Relaxed surfaces of CaCu2O4 (I41/a)

Miller indices refer to the conventional cell with roughly a = 5.7 Å, c = 9.4 Å. A slab's termination, or an adsorbate's site, needn't be the most stable one. Unless it was free, the lattice is the bulk crystal's, which may come from another functional.

A (110) slab with NH3 added as an adsorbate (Ca8Cu16H3NO32), relaxed in r2SCAN with the first 33 atoms held:
60
Lattice="8.068 0 0 0 9.3924 0 0 0 23.088" pbc="T T F"
Ca 0.704 8.26 6.496
O 3.418 1.581 6.568
O 7.74 6.292 6.619
O 2.103 4.105 6.718
O 6.7 8.743 6.81
Cu 1.893 2.357 7.232
Cu 6.112 7.057 7.226
Cu 4.087 0.102 7.274
Cu 0.189 4.726 7.356
O 1.277 0.705 7.726
O 5.473 5.408 7.729
O 4.454 7.741 7.662
O 0.372 3.048 7.95
Ca 6.978 1.18 8.314
Ca 3.138 5.708 8.259
O 1.574 7.715 8.569
O 5.566 3.05 8.728
O 4.685 0.708 8.861
O 0.715 5.411 9.028
Cu 3.999 2.35 9.312
Cu 6.074 4.709 9.299
Cu 0.026 7.051 9.346
Cu 2.007 9.374 9.253
O 7.408 8.709 9.719
O 3.323 3.96 9.813
O 2.445 1.612 9.973
O 6.536 6.35 9.98
Ca 5.059 8.167 10.22
Ca 0.992 3.471 10.368
O 7.583 1.654 10.608
O 3.606 6.309 10.615
O 2.728 8.657 10.775
O 6.711 4.013 10.869
Cu 6.023 2.35 11.248
Cu 8.057 0.003 11.287
Cu 4.038 4.68 11.342
Cu 2.042 7.032 11.253
O 5.306 0.709 11.634
O 1.364 5.411 11.725
O 0.488 7.743 11.889
O 4.494 3.029 12.035
Ca 2.965 1.106 12.175
Ca 7.13 5.908 12.236
O 1.636 2.951 12.791
O 5.632 7.762 12.784
O 0.627 0.671 12.872
O 4.817 5.387 12.873
Cu 6.039 0.075 13.217
Cu 0.031 2.34 13.373
Cu 1.839 4.662 13.367
Cu 4.117 6.98 13.416
O 7.567 4.064 13.798
O 3.377 8.663 13.9
O 6.522 1.622 14.025
Ca 5.473 3.575 14.054
H 1.421 9.006 14.053
O 2.688 6.083 14.231
H 2.157 6.872 14.544
N 2.168 8.56 14.62
H 2.301 9.041 15.504

A (110) slab with NH3 added as an adsorbate (Ca8Cu16H3NO32), relaxed in r2SCAN with the first 33 atoms held:
60
Lattice="8.068 0 0 0 9.3924 0 0 0 23.088" pbc="T T F"
Ca 0.704 8.26 6.496
O 3.418 1.581 6.568
O 7.74 6.292 6.619
O 2.103 4.105 6.718
O 6.7 8.743 6.81
Cu 1.893 2.357 7.232
Cu 6.112 7.057 7.226
Cu 4.087 0.102 7.274
Cu 0.189 4.726 7.356
O 1.277 0.705 7.726
O 5.473 5.408 7.729
O 4.454 7.741 7.662
O 0.372 3.048 7.95
Ca 6.978 1.18 8.314
Ca 3.138 5.708 8.259
O 1.574 7.715 8.569
O 5.566 3.05 8.728
O 4.685 0.708 8.861
O 0.715 5.411 9.028
Cu 3.999 2.35 9.312
Cu 6.074 4.709 9.299
Cu 0.026 7.051 9.346
Cu 2.007 9.374 9.253
O 7.408 8.709 9.719
O 3.323 3.96 9.813
O 2.445 1.612 9.973
O 6.536 6.35 9.98
Ca 5.059 8.167 10.22
Ca 0.992 3.471 10.368
O 7.583 1.654 10.608
O 3.606 6.309 10.615
O 2.728 8.657 10.775
O 6.711 4.013 10.869
Cu 0.008 0.028 11.281
Cu 6.034 2.342 11.278
Cu 4.041 4.678 11.337
Cu 2.052 7.055 11.284
O 5.341 0.694 11.703
O 1.36 5.419 11.721
O 0.488 7.767 11.894
O 4.486 3.021 12.016
Ca 7.127 5.879 12.232
Ca 2.972 1.011 12.332
O 5.688 7.722 12.624
O 0.677 0.769 12.82
O 1.681 3.089 12.921
O 4.745 5.409 12.876
Cu 6.057 0.013 13.242
Cu 0.037 2.417 13.345
Cu 1.978 4.842 13.311
Cu 4.122 7.099 13.326
O 7.482 4.098 13.786
O 3.75 8.776 13.797
O 6.49 1.671 13.897
Ca 5.391 3.59 14.04
O 2.573 6.352 13.995
H 0.011 8.54 14.135
N 7.182 8.652 14.621
H 6.857 7.775 15.008
H 7.297 9.349 15.346

A (110) slab with NH3 added as an adsorbate (Ca8Cu16H3NO32), relaxed in r2SCAN with the first 33 atoms held:
60
Lattice="8.068 0 0 0 9.3924 0 0 0 23.088" pbc="T T F"
Ca 0.704 8.26 6.496
O 3.418 1.581 6.568
O 7.74 6.292 6.619
O 2.103 4.105 6.718
O 6.7 8.743 6.81
Cu 1.893 2.357 7.232
Cu 6.112 7.057 7.226
Cu 4.087 0.102 7.274
Cu 0.189 4.726 7.356
O 1.277 0.705 7.726
O 5.473 5.408 7.729
O 4.454 7.741 7.662
O 0.372 3.048 7.95
Ca 6.978 1.18 8.314
Ca 3.138 5.708 8.259
O 1.574 7.715 8.569
O 5.566 3.05 8.728
O 4.685 0.708 8.861
O 0.715 5.411 9.028
Cu 3.999 2.35 9.312
Cu 6.074 4.709 9.299
Cu 0.026 7.051 9.346
Cu 2.007 9.374 9.253
O 7.408 8.709 9.719
O 3.323 3.96 9.813
O 2.445 1.612 9.973
O 6.536 6.35 9.98
Ca 5.059 8.167 10.22
Ca 0.992 3.471 10.368
O 7.583 1.654 10.608
O 3.606 6.309 10.615
O 2.728 8.657 10.775
O 6.711 4.013 10.869
Cu 6.021 2.351 11.23
Cu 8.033 0.006 11.289
Cu 4.024 4.678 11.337
Cu 2.062 7.041 11.296
O 5.343 0.712 11.556
O 1.444 5.385 11.792
O 0.477 7.733 11.856
O 4.462 3.011 12.005
Ca 2.901 1.011 12.302
Ca 7.151 5.874 12.257
O 5.694 7.736 12.642
O 0.542 0.708 12.869
O 1.532 3.047 12.877
O 4.722 5.405 12.885
Cu 5.858 0.02 13.24
Cu 4.141 7.085 13.343
Cu 7.969 2.352 13.38
Cu 1.937 4.814 13.424
O 7.392 4.031 13.933
O 3.961 8.839 13.867
O 6.347 1.587 13.998
O 2.563 6.449 13.99
Ca 5.29 3.549 14.05
H 0.662 4.211 15.12
N 1.696 4.299 15.276
H 2.044 3.419 15.636
H 1.939 5.083 15.872

A (110) slab with NH3 added as an adsorbate (Ca8Cu16H3NO32), relaxed in r2SCAN with the first 33 atoms held:
60
Lattice="8.068 0 0 0 9.3924 0 0 0 23.088" pbc="T T F"
Ca 0.704 8.26 6.496
O 3.418 1.581 6.568
O 7.74 6.292 6.619
O 2.103 4.105 6.718
O 6.7 8.743 6.81
Cu 1.893 2.357 7.232
Cu 6.112 7.057 7.226
Cu 4.087 0.102 7.274
Cu 0.189 4.726 7.356
O 1.277 0.705 7.726
O 5.473 5.408 7.729
O 4.454 7.741 7.662
O 0.372 3.048 7.95
Ca 6.978 1.18 8.314
Ca 3.138 5.708 8.259
O 1.574 7.715 8.569
O 5.566 3.05 8.728
O 4.685 0.708 8.861
O 0.715 5.411 9.028
Cu 3.999 2.35 9.312
Cu 6.074 4.709 9.299
Cu 0.026 7.051 9.346
Cu 2.007 9.374 9.253
O 7.408 8.709 9.719
O 3.323 3.96 9.813
O 2.445 1.612 9.973
O 6.536 6.35 9.98
Ca 5.059 8.167 10.22
Ca 0.992 3.471 10.368
O 7.583 1.654 10.608
O 3.606 6.309 10.615
O 2.728 8.657 10.775
O 6.711 4.013 10.869
Cu 6.028 2.355 11.242
Cu 8.054 0.012 11.288
Cu 4.039 4.678 11.336
Cu 2.049 7.047 11.278
O 5.339 0.711 11.562
O 1.361 5.408 11.732
O 0.479 7.742 11.859
O 4.475 3.015 12
Ca 2.937 1.033 12.3
Ca 7.123 5.857 12.295
O 5.67 7.729 12.639
O 0.619 0.724 12.842
O 1.6 3.064 12.93
O 4.74 5.393 12.883
Cu 5.886 0.019 13.217
Cu 1.965 4.815 13.322
Cu 8.016 2.361 13.352
Cu 4.146 7.06 13.373
O 7.401 4.024 13.799
O 3.95 8.823 13.896
O 6.424 1.568 13.954
O 2.614 6.303 14.03
Ca 5.271 3.491 14.12
H 3.739 1.02 15.102
H 2.592 2.187 15.171
N 3.569 1.997 15.383
H 3.63 1.992 16.397

A (110) slab with NH3 added as an adsorbate (Ca8Cu16H3NO32), relaxed in HSE06+D4 with the first 33 atoms held:
60
Lattice="8.068 0 0 0 9.3924 0 0 0 23.088" pbc="T T F"
Ca 0.704 8.26 6.496
O 3.418 1.581 6.568
O 7.74 6.292 6.619
O 2.103 4.105 6.718
O 6.7 8.743 6.81
Cu 1.893 2.357 7.232
Cu 6.112 7.057 7.226
Cu 4.087 0.102 7.274
Cu 0.189 4.726 7.356
O 1.277 0.705 7.726
O 5.473 5.408 7.729
O 4.454 7.741 7.662
O 0.372 3.048 7.95
Ca 6.978 1.18 8.314
Ca 3.138 5.708 8.259
O 1.574 7.715 8.569
O 5.566 3.05 8.728
O 4.685 0.708 8.861
O 0.715 5.411 9.028
Cu 3.999 2.35 9.312
Cu 6.074 4.709 9.299
Cu 0.026 7.051 9.346
Cu 2.007 9.374 9.253
O 7.408 8.709 9.719
O 3.323 3.96 9.813
O 2.445 1.612 9.973
O 6.536 6.35 9.98
Ca 5.059 8.167 10.22
Ca 0.992 3.471 10.368
O 7.583 1.654 10.608
O 3.606 6.309 10.615
O 2.728 8.657 10.775
O 6.711 4.013 10.869
Cu 0.01 0.028 11.261
Cu 6.04 2.345 11.258
Cu 4.049 4.681 11.32
Cu 2.062 7.061 11.273
O 5.352 0.701 11.664
O 1.377 5.431 11.724
O 0.49 7.763 11.832
O 4.5 3.029 11.978
Ca 7.122 5.897 12.208
Ca 2.979 0.991 12.331
O 5.685 7.742 12.618
O 0.686 0.769 12.789
O 4.741 5.408 12.846
O 1.687 3.101 12.904
Cu 6.043 0.034 13.21
Cu 0.057 2.421 13.317
Cu 1.963 4.853 13.298
Cu 4.124 7.12 13.304
O 6.494 1.691 13.827
O 7.512 4.094 13.759
O 3.738 8.777 13.78
O 2.538 6.361 13.943
Ca 5.42 3.604 13.983
H 0.028 8.848 14.135
N 7.179 8.734 14.588
H 7.01 7.776 14.858
H 7.131 9.348 15.389
